Relaxed structures: Fm-3m CeO2(111) on R3m MoS2(0001)

3 cells of CeO2(111) on 4 of MoS2(0001), with [11-2] along [1-210]; the film is strained by −4.3% and −4.3% in the plane and +5.6% along its normal. The learned potential PET-MAD placed the film on the substrate, for up to three pairs of terminations. DFT then relaxed up to 6 Å on each side of the interface, with the rest of the substrate held and the rest of the film rigid, and the same atoms of each slab alone.

The strained slab of Fm-3m CeO2(111) alone (18 Ce and 36 O atoms), relaxed in r2SCAN+rVV10:
54
Lattice="6.3551 0 0 -3.1776 5.5037 0 0 0 32" pbc="T T F"
O 0.31 1.205 6.906
O 3.489 3.039 6.906
O 0.311 4.874 6.906
Ce 2.43 1.205 7.76
Ce -0.748 3.039 7.76
Ce 2.429 4.874 7.759
O 4.548 1.205 8.609
O 1.37 3.04 8.609
O -1.808 4.874 8.608
O 2.429 1.205 10.199
O -0.748 3.04 10.199
O 2.429 4.874 10.199
Ce 4.547 1.206 11.045
Ce 1.37 3.04 11.045
Ce -1.808 4.875 11.045
O 0.31 1.206 11.892
O 3.488 3.04 11.892
O 0.31 4.875 11.892
O 4.547 1.206 13.504
O 1.369 3.041 13.504
O -1.808 4.876 13.504
Ce 0.31 1.207 14.347
Ce 3.488 3.041 14.347
Ce 0.31 4.876 14.347
O 2.427 1.206 15.19
O -0.75 3.041 15.19
O 2.427 4.875 15.19
O 0.31 1.206 16.809
O 3.488 3.041 16.809
O 0.31 4.876 16.809
Ce 2.429 1.207 17.653
Ce -0.749 3.041 17.653
Ce 2.429 4.876 17.653
O 4.546 1.206 18.495
O 1.368 3.041 18.495
O -1.809 4.875 18.495
O 2.427 1.205 20.101
O -0.75 3.04 20.101
O 2.427 4.874 20.101
Ce 4.545 1.207 20.937
Ce 1.367 3.041 20.937
Ce -1.81 4.876 20.937
O 0.307 1.205 21.79
O 3.485 3.04 21.79
O 0.308 4.875 21.79
O 4.546 1.206 23.39
O 1.369 3.041 23.39
O -1.809 4.875 23.39
Ce 0.31 1.206 24.238
Ce 3.487 3.041 24.238
Ce 0.31 4.875 24.238
O 2.427 1.207 25.092
O -0.751 3.042 25.092
O 2.427 4.877 25.092
